Relaxed structures from a DFT study of these cases:
- an O vacancy with added 2 H near the interface of orthorhombic Hf0.5Zr0.5O2(100) on amorphous SiO2
- an O vacancy near the interface of orthorhombic Hf0.5Zr0.5O2(100) on amorphous SiO2

They can include metastable forms and reference structures, such as a clean host or a free molecule. Learned potentials proposed many of the starting structures, and made any amorphous part.

A periodic cell (H2Hf25O173Si37Zr25, charge +2), relaxed in HSE06:
262
Lattice="11.3069 0 0 0.0483 11.343 0 0 0 25.8547" pbc="T T T"
O 11.177 10.244 0.048
O 2.858 5.986 0.117
O 6.722 1.055 0.165
O 9.294 1.863 0.265
O 0.327 6.762 0.289
O 4.931 7.653 0.251
O 7.249 8.841 0.269
O 4.891 4.123 0.382
O 2.43 10.909 0.374
Zr 2.4 1.812 0.941
Zr 9.1 4.099 0.923
Hf 1.081 4.956 0.911
Hf 3.537 9.279 1.04
Zr 11.267 8.572 1.177
Hf 5.904 2.769 1.334
Zr 4.622 5.823 1.261
Zr 6.808 10.686 1.271
Hf 10.446 0.586 1.42
Hf 8.207 7.383 1.387
O 4.227 1.619 1.789
O 10.892 3.713 1.835
O 8.768 10.736 1.754
O 6.56 6.201 1.861
O 1.834 8.449 1.87
O 7.666 3.326 2.41
O 1.998 3.397 2.438
O 5.306 10.093 2.417
O 0.904 1.09 2.456
O 9.879 7.928 2.547
O 3.171 5.587 2.615
O 8.86 5.608 2.592
O 6.462 1.026 2.736
O 4.118 7.937 2.7
O 11.014 10.221 2.684
O 0.677 6.165 2.927
O 5.272 4.054 2.982
O 7.467 8.674 2.977
O 2.996 10.762 3.034
O 9.775 1.631 3.093
Zr 4.578 0.513 3.6
Zr 0.235 2.848 3.59
Zr 7.033 5.122 3.621
Zr 2.369 7.321 3.586
Zr 9.235 9.701 3.695
Hf 7.936 1.817 3.992
Hf 3.409 4.082 3.973
Hf 10.275 6.311 3.999
Hf 5.628 8.599 3.969
Hf 1.24 10.888 3.969
O 3.5 2 4.471
O 10.334 4.259 4.518
O 5.833 6.541 4.485
O 1.254 8.81 4.505
O 8.09 11.115 4.524
O 0.504 1.291 5.031
O 7.295 3.571 5.042
O 5.05 10.358 5.04
O 2.753 5.822 5.084
O 9.56 8.107 5.051
O 1.668 3.563 5.219
O 8.456 5.845 5.246
O 6.181 1.31 5.328
O 10.7 10.392 5.261
O 3.99 8.082 5.358
O 9.164 2.047 5.743
O 4.689 4.281 5.688
O 0.18 6.559 5.7
O 6.965 8.85 5.688
O 2.469 11.106 5.729
Zr 0.043 8.657 6.236
Zr 2.311 1.811 6.255
Zr 9.101 4.096 6.264
Zr 4.586 6.315 6.253
Zr 6.845 10.906 6.272
Hf 10.356 0.647 6.58
Hf 5.876 2.897 6.625
Hf 1.355 5.152 6.599
Hf 8.106 7.46 6.591
Hf 3.65 9.704 6.633
O 1.896 8.587 7.112
O 4.123 1.833 7.203
O 10.928 4.03 7.163
O 6.404 6.31 7.164
O 8.667 10.871 7.164
O 0.808 1.186 7.609
O 9.868 8.004 7.645
O 7.628 3.486 7.712
O 3.123 5.701 7.653
O 5.397 10.285 7.67
O 11.022 10.262 7.834
O 1.978 3.44 7.916
O 8.768 5.734 7.884
O 6.504 1.228 7.959
O 4.2 8.086 8.06
O 0.728 6.318 8.322
O 9.771 1.809 8.399
O 5.279 4.046 8.391
O 7.496 8.611 8.384
O 3.044 10.904 8.376
Zr 2.38 7.485 8.805
Zr 4.732 0.681 8.934
Zr 0.16 2.94 8.891
Zr 6.966 5.26 8.905
Zr 9.187 9.799 8.889
Hf 1.185 10.949 9.128
Hf 10.181 6.517 9.187
Hf 7.937 1.947 9.311
Hf 3.472 4.069 9.256
Hf 5.702 8.77 9.372
O 1.251 8.889 9.671
O 5.727 6.661 9.783
O 10.441 4.472 9.877
O 8.171 11.291 9.88
O 3.541 2.025 9.984
O 0.6 1.347 10.166
O 2.812 5.902 10.213
O 9.607 8.223 10.257
O 5.173 10.554 10.268
O 7.377 3.757 10.405
O 10.685 10.5 10.383
O 8.445 6.027 10.465
O 6.225 1.536 10.622
O 1.675 3.622 10.56
O 4.691 4.338 11.02
O 0.107 6.679 11.011
O 4.098 8.311 10.974
O 9.275 2.286 11.093
O 7.036 8.987 11.069
O 2.178 11.016 11.086
Zr 4.533 6.399 11.439
Zr 0.118 8.796 11.441
Zr 2.178 1.691 11.528
Zr 9.136 4.311 11.485
Hf 1.32 5.294 11.605
Hf 10.15 0.562 11.731
Zr 6.788 11.027 11.679
Hf 8.222 7.589 11.922
Hf 6.022 3.063 12.047
O 6.37 6.314 12.306
O 1.788 8.5 12.321
Hf 3.27 9.812 12.305
H 0.41 1.515 12.514
O 8.521 11.274 12.516
O 11.048 4.203 12.558
O 2.756 6.052 12.835
O 3.435 0.845 12.94
O 9.883 8.312 12.885
O 8.877 5.792 13.034
O 10.989 10.473 13.025
O 6.061 1.272 13.099
O 5.203 10.357 13.119
O 7.67 3.701 13.204
O 1.993 3.442 13.305
O 4.607 3.391 13.449
O 7.275 8.128 13.711
Si 4.804 0.486 13.787
Si 6.254 6.942 13.841
Si 0.44 3.701 13.934
O 4.646 7.192 13.914
Si 10.346 9.376 14.055
Si 8.065 4.972 14.197
O 2.772 9.859 14.271
Si 3.334 3.614 14.356
Si 3.229 6.464 14.368
O 11.073 2.426 14.59
O 0.679 5.003 14.823
O 6.734 5.719 14.78
O 0.307 8.756 14.818
O 3.441 5.052 15.086
O 9.186 9.621 15.147
Si 1.857 8.983 15.249
O 2.442 7.457 15.305
O 4.727 0.71 15.395
O 2.938 2.521 15.471
O 9.006 4.832 15.5
H 0.436 5.083 15.768
O 0.294 0.24 15.97
Si 11.038 1.738 16.065
Si 4.119 1.875 16.379
O 9.463 7.322 16.432
O 9.489 1.659 16.476
O 5.147 3.123 16.562
Si 9.165 8.922 16.629
Si 9.455 5.754 16.79
O 1.728 9.579 16.765
O 0.545 2.712 17.077
O 10.907 5.115 17.194
Si 0.463 10.498 17.193
O 7.537 3.017 17.443
O 7.739 9.11 17.407
O 10.398 9.636 17.409
Si 6.072 3.523 17.829
O 3.623 1.442 17.86
Si 8.781 2.114 17.853
Si 11.176 3.766 18.113
O 8.625 5.489 18.115
O 6.106 5.098 18.22
O 0.603 0.081 18.51
O 8.33 0.806 18.649
O 9.847 3.031 18.671
Si 7.057 8.867 18.89
O 5.558 2.658 19.084
Si 7.353 5.766 19.052
O 5.446 8.956 19.167
O 0.795 4.191 19.333
O 7.366 7.343 19.282
Si 4.21 1.811 19.354
O 1.268 6.8 19.64
O 0.724 9.346 19.879
O 7.729 9.932 19.893
Si 0.309 10.883 20.004
Si 8.542 11.313 20.018
O 4.595 0.453 20.103
O 10.064 10.98 20.328
O 3.296 2.644 20.411
Si 1.2 5.354 20.366
O 3.116 8.546 20.443
O 7.501 5.043 20.477
Si 1.556 8.145 20.503
Si 4.708 8.699 20.612
O 2.669 5.084 20.941
O 1.026 0.369 21.134
O 7.984 0.902 21.206
O 5.108 4.322 21.235
Si 3.593 3.883 21.449
O 5.281 7.386 21.366
O 0.197 5.448 21.639
Si 4.664 0.098 21.688
Si 6.604 4.582 21.742
O 5.055 9.877 21.67
O 0.94 7.922 21.99
O 7.233 3.216 22.297
O 3.27 0.353 22.409
Si 7.233 1.617 22.407
O 5.744 1.006 22.47
Si 1.7 0.598 22.569
Si 0.414 6.596 22.777
O 6.515 5.72 22.893
Si 5.499 6.983 22.918
O 3.369 3.642 23.04
O 1.402 2.08 23.149
O 4.103 6.674 23.656
O 10.374 6.718 23.657
O 1.211 10.88 23.68
O 8.056 1.324 23.777
O 1.607 6.261 23.798
O 6.189 8.189 23.774
Si 2.499 2.814 24.126
Si 2.82 6.942 24.633
O 3.3 1.716 24.983
O 2.667 8.463 25.158
Si 7.917 1.873 25.263
Si 10.175 6.42 25.251
Si 5.873 8.667 25.262
Si 1.122 11.074 25.261
O 1.85 3.55 25.48
O 10.668 4.776 25.513
O 7.437 3.378 25.623
O 5.203 10.092 25.645
O 0.576 1.197 25.785
O 8.632 5.876 25.828
O 9.668 7.96 25.847

A periodic cell (H2Hf25O173Si37Zr25, charge +1, net moment 1 μB), relaxed in HSE06:
262
Lattice="11.3069 0 0 0.0483 11.343 0 0 0 25.8547" pbc="T T T"
O 9.692 7.985 0.03
O 11.208 10.259 0.069
O 6.753 1.061 0.169
O 2.885 6.005 0.166
O 4.957 7.654 0.245
O 9.319 1.873 0.274
O 0.346 6.78 0.336
O 7.27 8.85 0.272
O 4.914 4.139 0.414
O 2.459 10.928 0.398
Zr 9.119 4.117 0.948
Zr 2.422 1.834 0.966
Hf 1.098 4.971 0.952
Hf 3.562 9.291 1.062
Zr 11.295 8.594 1.213
Zr 4.65 5.843 1.3
Zr 6.835 10.696 1.288
Hf 10.464 0.603 1.446
Hf 5.926 2.779 1.359
Hf 8.23 7.399 1.412
O 4.249 1.623 1.805
O 8.793 10.747 1.768
O 10.912 3.714 1.855
O 6.589 6.211 1.885
O 1.859 8.465 1.905
O 7.691 3.332 2.432
O 5.323 10.102 2.424
O 0.928 1.098 2.486
O 2.019 3.411 2.453
O 8.887 5.613 2.6
O 9.906 7.934 2.575
O 6.487 1.029 2.748
O 3.21 5.595 2.666
O 4.156 7.929 2.674
O 11.031 10.234 2.708
O 5.297 4.046 3.01
O 0.709 6.157 2.955
O 7.489 8.693 2.978
O 9.795 1.634 3.116
O 3.015 10.76 3.065
Zr 4.599 0.52 3.623
Zr 0.259 2.853 3.62
Zr 2.419 7.333 3.618
Zr 7.056 5.121 3.65
Zr 9.265 9.7 3.729
Hf 7.955 1.817 4.021
Hf 3.43 4.084 4.017
Hf 10.303 6.305 4.021
Hf 5.649 8.603 3.969
Hf 1.254 10.891 4
O 3.508 1.997 4.49
O 10.347 4.248 4.538
O 5.838 6.544 4.49
O 1.263 8.805 4.524
O 8.107 11.111 4.545
O 5.067 10.353 5.043
O 0.512 1.296 5.071
O 7.309 3.564 5.064
O 2.761 5.824 5.128
O 9.579 8.101 5.067
O 1.681 3.562 5.232
O 8.474 5.831 5.235
O 6.194 1.299 5.338
O 3.958 8.088 5.281
O 10.716 10.387 5.288
O 4.698 4.276 5.715
O 0.183 6.54 5.731
O 6.975 8.836 5.681
O 2.464 11.101 5.748
O 9.176 2.029 5.771
Zr 2.308 1.813 6.288
Zr 9.116 4.087 6.293
Zr 4.582 6.351 6.274
Zr 0.081 8.638 6.271
Zr 6.857 10.894 6.284
Hf 10.37 0.638 6.628
Hf 5.867 2.888 6.647
Hf 8.126 7.437 6.589
Hf 3.641 9.685 6.62
Hf 1.364 5.145 6.651
O 6.427 6.268 7.13
O 1.924 8.552 7.142
O 4.138 1.768 7.196
O 10.945 3.995 7.191
O 8.681 10.85 7.197
O 0.827 1.154 7.675
O 7.631 3.452 7.725
O 3.15 5.669 7.696
O 9.893 7.977 7.655
O 5.397 10.248 7.658
O 11.054 10.232 7.843
O 1.992 3.404 7.911
O 8.78 5.707 7.855
O 4.265 7.996 7.893
O 6.522 1.165 7.971
O 7.521 8.586 8.34
O 9.771 1.771 8.437
O 5.268 3.989 8.407
O 0.761 6.287 8.359
O 3.05 10.835 8.393
Zr 4.74 0.641 8.934
Zr 0.176 2.887 8.944
Zr 6.95 5.246 8.907
Zr 2.494 7.455 8.878
Zr 9.237 9.738 8.874
Hf 10.21 6.431 9.187
Hf 1.204 10.877 9.196
Hf 7.911 1.961 9.332
Hf 3.446 4.075 9.283
Hf 5.705 8.711 9.29
O 5.694 6.62 9.709
O 1.24 8.81 9.681
O 10.337 4.38 9.841
O 3.543 1.996 9.957
O 8.32 11.305 10.002
O 2.734 5.835 10.248
O 9.616 8.162 10.248
O 5.159 10.475 10.242
O 0.57 1.252 10.28
O 7.292 3.743 10.411
O 8.423 5.994 10.421
O 10.708 10.38 10.362
O 1.623 3.564 10.528
O 6.181 1.477 10.615
O 3.892 8.208 10.597
O 4.641 4.321 11.04
O 7.007 8.964 10.958
O 9.114 2.244 11.105
O 0.035 6.563 11.053
O 2.301 10.894 11.145
Zr 0.13 8.697 11.438
Zr 2.268 1.604 11.499
Zr 9.044 4.299 11.497
Zr 4.468 6.409 11.452
Hf 9.833 0.414 11.612
Hf 1.246 5.176 11.732
Zr 6.681 10.983 11.672
Hf 8.233 7.595 11.852
Hf 5.92 3.083 12.102
O 6.399 6.379 12.168
Hf 3.344 9.531 12.321
O 1.786 8.322 12.353
O 10.915 3.944 12.454
O 8.394 11.046 12.596
O 2.863 5.887 12.802
O 9.902 8.296 12.892
O 10.966 10.502 12.95
O 3.47 1.041 13.001
O 8.839 5.838 13.016
O 6.07 1.3 13.122
H 10.39 1.646 13.093
O 1.924 3.328 13.148
O 5.15 10.423 13.096
O 7.493 3.843 13.213
O 4.609 7.685 13.233
Si 0.249 2.672 13.261
O 4.547 3.5 13.55
Si 6.119 7.221 13.595
O 7.288 8.283 13.551
Si 4.793 0.54 13.807
O 0.737 5.943 13.855
Si 10.333 9.431 14.01
H 11.288 6.464 14.14
Si 7.856 5.168 14.157
O 2.738 9.912 14.208
Si 3.147 3.531 14.319
Si 2.309 6.203 14.331
O 6.523 6.011 14.631
O 0.088 2.691 14.839
O 0.306 8.8 14.776
O 2.857 4.919 15.115
O 9.207 9.67 15.141
O 2.489 7.501 15.219
Si 1.866 9.015 15.201
O 4.779 0.717 15.424
O 2.893 2.401 15.443
O 8.744 4.998 15.492
O 0.348 0.313 16.018
Si 11.162 1.838 16.177
Si 4.114 1.889 16.369
O 9.532 7.373 16.406
O 9.572 1.78 16.475
O 5.076 3.195 16.55
Si 9.207 8.963 16.62
O 1.755 9.585 16.723
Si 9.418 5.794 16.751
O 10.827 5.058 17.068
Si 0.517 10.525 17.191
O 0.606 2.679 17.333
O 7.506 3.079 17.349
O 7.781 9.132 17.411
O 10.436 9.688 17.403
Si 8.765 2.211 17.807
Si 6.052 3.593 17.779
O 3.658 1.453 17.866
Si 11.124 3.846 18.129
O 8.632 5.611 18.123
O 6.109 5.166 18.182
O 0.741 0.026 18.542
O 8.266 0.902 18.59
O 9.77 3.132 18.689
Si 7.074 8.931 18.89
Si 7.341 5.834 19.037
O 5.564 2.741 19.059
O 5.461 9.056 19.177
Si 4.236 1.869 19.345
O 7.326 7.406 19.32
O 0.691 4.353 19.354
O 1.306 6.905 19.706
O 7.771 10.008 19.868
Si 8.476 0.085 19.964
Si 0.311 10.942 20.028
O 4.659 0.537 20.126
O 0.593 9.373 20.053
O 10.067 11.187 20.243
O 3.299 2.687 20.397
Si 1.182 5.449 20.398
O 3.102 8.728 20.438
O 7.479 5.087 20.452
Si 1.569 8.238 20.587
Si 4.706 8.803 20.613
O 2.643 5.111 20.959
O 1.02 0.422 21.169
O 7.946 0.979 21.176
O 5.093 4.368 21.238
O 5.214 7.461 21.367
Si 3.58 3.915 21.45
Si 4.69 0.175 21.708
Si 6.594 4.638 21.725
O 0.192 5.539 21.68
O 5.092 9.955 21.687
O 1.065 7.959 22.105
O 7.235 3.287 22.303
O 3.282 0.416 22.406
Si 7.242 1.687 22.41
O 5.754 1.079 22.518
Si 1.711 0.64 22.593
Si 0.456 6.64 22.843
O 6.509 5.791 22.859
Si 5.477 7.04 22.908
O 3.373 3.662 23.044
O 1.403 2.115 23.185
O 4.101 6.698 23.668
O 10.408 6.778 23.705
O 1.247 10.909 23.705
O 8.085 1.387 23.769
O 6.18 8.237 23.766
O 1.621 6.235 23.871
Si 2.514 2.845 24.15
Si 2.838 6.95 24.676
O 3.318 1.743 24.999
O 2.676 8.474 25.188
Si 7.941 1.893 25.273
Si 10.199 6.446 25.29
Si 5.891 8.683 25.27
Si 1.151 11.094 25.288
O 1.873 3.576 25.507
O 10.689 4.799 25.542
O 7.459 3.394 25.647
O 5.22 10.104 25.663
O 0.601 1.215 25.813
O 8.653 5.897 25.844

A periodic cell (H2Hf25O173Si37Zr25, charge +1, net moment 1 μB), relaxed in HSE06:
262
Lattice="11.3069 0 0 0.0483 11.343 0 0 0 25.8547" pbc="T T T"
O 9.674 7.958 -0.002
O 11.183 10.236 0.046
O 2.868 5.985 0.105
O 6.726 1.052 0.161
O 9.299 1.859 0.256
O 0.34 6.767 0.285
O 4.938 7.65 0.252
O 7.255 8.841 0.266
O 4.898 4.125 0.369
O 2.434 10.908 0.371
Zr 2.396 1.809 0.948
Zr 9.104 4.1 0.927
Hf 1.093 4.964 0.931
Hf 3.543 9.286 1.058
Zr 11.271 8.569 1.188
Hf 5.902 2.769 1.331
Zr 4.626 5.818 1.265
Zr 6.812 10.685 1.277
Hf 10.445 0.583 1.423
Hf 8.208 7.381 1.39
O 8.77 10.736 1.748
O 4.227 1.617 1.78
O 10.896 3.709 1.831
O 6.565 6.198 1.855
O 1.84 8.443 1.862
O 7.664 3.321 2.404
O 1.994 3.388 2.43
O 5.304 10.083 2.411
O 0.905 1.083 2.452
O 3.149 5.576 2.592
O 8.861 5.604 2.586
O 9.878 7.925 2.551
O 6.457 1.021 2.73
O 4.119 7.925 2.701
O 11.012 10.219 2.683
O 0.671 6.164 2.916
O 5.267 4.064 2.964
O 7.467 8.674 2.97
O 2.996 10.752 3.018
O 9.773 1.628 3.085
Zr 4.576 0.507 3.605
Zr 0.231 2.842 3.595
Zr 7.036 5.119 3.626
Zr 2.37 7.316 3.594
Zr 9.238 9.698 3.705
Hf 7.933 1.811 3.995
Hf 3.406 4.077 3.967
Hf 10.273 6.308 4.005
Hf 5.631 8.592 3.975
Hf 1.242 10.882 3.973
O 3.496 1.997 4.45
O 10.332 4.255 4.507
O 5.835 6.535 4.473
O 1.251 8.806 4.492
O 8.086 11.109 4.515
O 0.5 1.286 5.027
O 7.29 3.565 5.033
O 5.048 10.351 5.033
O 2.751 5.812 5.064
O 9.558 8.105 5.052
O 1.665 3.556 5.2
O 8.459 5.838 5.239
O 6.184 1.302 5.319
O 10.702 10.388 5.259
O 3.99 8.07 5.353
O 9.163 2.038 5.731
O 4.686 4.276 5.672
O 0.183 6.558 5.688
O 6.966 8.845 5.68
O 2.472 11.1 5.712
Zr 0.04 8.657 6.247
Zr 2.304 1.809 6.258
Zr 9.1 4.086 6.269
Zr 4.58 6.304 6.262
Zr 6.841 10.903 6.282
Hf 10.356 0.645 6.597
Hf 5.865 2.889 6.626
Hf 1.349 5.141 6.593
Hf 8.104 7.456 6.598
Hf 3.646 9.697 6.636
O 10.925 4.014 7.142
O 6.404 6.302 7.149
O 1.897 8.57 7.093
O 4.124 1.814 7.164
O 8.669 10.858 7.154
O 0.814 1.183 7.61
O 3.104 5.71 7.626
O 9.872 7.992 7.643
O 7.623 3.478 7.702
O 5.399 10.267 7.659
O 11.027 10.258 7.832
O 1.977 3.436 7.885
O 8.763 5.73 7.875
O 6.49 1.227 7.955
O 4.2 8.073 8.058
O 0.716 6.293 8.311
O 9.756 1.799 8.384
O 5.264 4.05 8.371
O 7.499 8.603 8.375
O 3.04 10.884 8.354
Zr 2.373 7.459 8.791
Zr 4.704 0.686 8.947
Zr 0.167 2.934 8.902
Zr 6.972 5.237 8.897
Zr 9.195 9.787 8.894
Hf 10.18 6.494 9.196
Hf 1.197 10.943 9.159
Hf 7.931 1.931 9.315
Hf 3.458 3.999 9.281
Hf 5.704 8.778 9.364
O 1.218 8.845 9.64
O 10.353 4.439 9.825
O 5.76 6.66 9.764
O 3.508 2.02 9.897
O 8.151 11.272 9.854
O 0.539 1.338 10.16
O 2.828 5.903 10.211
O 9.611 8.201 10.259
O 5.18 10.55 10.257
O 7.361 3.748 10.4
O 10.675 10.476 10.376
O 1.612 3.686 10.516
O 8.424 6.021 10.471
O 6.218 1.525 10.632
O 4.703 4.318 11.011
O 0.119 6.632 11.009
O 4.112 8.306 10.968
O 9.245 2.271 11.094
O 7.036 8.975 11.066
O 2.153 10.896 11.058
Zr 4.561 6.386 11.381
Zr 0.137 8.78 11.431
Zr 9.133 4.296 11.475
Zr 2.088 1.683 11.629
Hf 1.389 5.311 11.648
Hf 10.187 0.568 11.714
Zr 6.789 11.018 11.683
Hf 8.218 7.584 11.931
Hf 6.007 3.047 12.06
O 1.788 8.428 12.326
Hf 3.25 9.787 12.303
O 6.316 6.345 12.37
O 11.054 4.231 12.546
O 8.53 11.27 12.49
H 0.322 1.585 12.551
O 2.898 6.078 12.863
O 9.889 8.306 12.876
O 3.405 0.786 12.979
O 8.866 5.788 13.025
O 11.001 10.467 13.018
O 6.037 1.256 13.109
O 5.203 10.33 13.117
O 7.662 3.697 13.212
O 2.011 3.541 13.331
O 4.638 3.426 13.49
O 7.314 8.131 13.732
Si 4.785 0.45 13.79
Si 0.442 3.751 13.928
Si 6.261 6.975 13.909
Si 10.339 9.379 14.039
Si 8.068 4.97 14.194
O 4.698 7.286 14.166
O 2.749 9.829 14.278
Si 3.353 3.655 14.375
Si 3.288 6.495 14.426
O 11.104 2.481 14.622
O 0.635 5.081 14.795
O 6.767 5.73 14.812
O 0.278 8.762 14.839
O 3.447 5.071 15.146
O 9.178 9.637 15.133
O 2.388 7.434 15.327
Si 1.834 8.966 15.258
O 4.72 0.685 15.406
O 2.946 2.532 15.464
O 9.029 4.828 15.491
H 0.461 5.151 15.751
O 0.307 0.267 15.975
Si 11.062 1.768 16.076
Si 4.118 1.866 16.367
O 9.461 7.333 16.43
O 9.511 1.685 16.487
O 5.161 3.103 16.559
Si 9.16 8.934 16.609
Si 9.459 5.76 16.775
O 1.709 9.579 16.774
O 0.565 2.729 17.106
O 10.909 5.137 17.211
Si 0.452 10.511 17.187
O 7.73 9.118 17.39
O 10.379 9.66 17.403
O 7.545 3.019 17.461
Si 6.072 3.516 17.826
O 3.615 1.451 17.856
Si 8.799 2.129 17.862
Si 11.183 3.788 18.124
O 8.613 5.495 18.093
O 6.095 5.093 18.214
O 0.585 0.092 18.512
O 8.357 0.814 18.656
O 9.856 3.051 18.687
Si 7.054 8.873 18.872
Si 7.346 5.769 19.032
O 5.555 2.657 19.085
O 5.444 8.97 19.166
Si 4.202 1.817 19.347
O 0.804 4.209 19.345
O 7.353 7.347 19.262
O 1.288 6.815 19.649
O 0.74 9.359 19.875
O 7.734 9.932 19.878
Si 0.308 10.891 20.005
Si 8.549 11.31 20.019
O 4.581 0.457 20.098
O 10.065 10.966 20.347
O 3.295 2.652 20.411
Si 1.211 5.369 20.375
O 7.499 5.054 20.462
Si 1.565 8.161 20.512
O 3.125 8.562 20.465
Si 4.72 8.714 20.616
O 2.679 5.094 20.952
O 1.024 0.381 21.135
O 7.977 0.891 21.207
O 5.113 4.322 21.239
O 5.296 7.4 21.366
Si 3.597 3.885 21.455
O 0.203 5.466 21.642
Si 4.662 0.111 21.684
Si 6.612 4.59 21.732
O 5.075 9.894 21.67
O 0.932 7.943 21.991
O 7.252 3.224 22.278
O 3.267 0.351 22.407
Si 7.234 1.625 22.401
O 5.735 1.035 22.458
Si 1.698 0.604 22.572
Si 0.418 6.612 22.782
O 6.527 5.726 22.883
Si 5.509 6.989 22.917
O 3.372 3.642 23.043
O 1.404 2.087 23.148
O 4.113 6.675 23.648
O 10.38 6.725 23.661
O 1.209 10.884 23.679
O 8.051 1.33 23.772
O 1.62 6.278 23.788
O 6.195 8.193 23.777
Si 2.5 2.817 24.135
Si 2.832 6.95 24.634
O 3.298 1.712 24.98
O 2.684 8.471 25.153
Si 7.919 1.873 25.263
Si 10.184 6.42 25.258
Si 5.876 8.667 25.267
Si 1.125 11.07 25.263
O 1.853 3.552 25.486
O 10.677 4.781 25.519
O 7.441 3.379 25.617
O 5.207 10.093 25.645
O 0.575 1.193 25.781
O 8.637 5.875 25.824
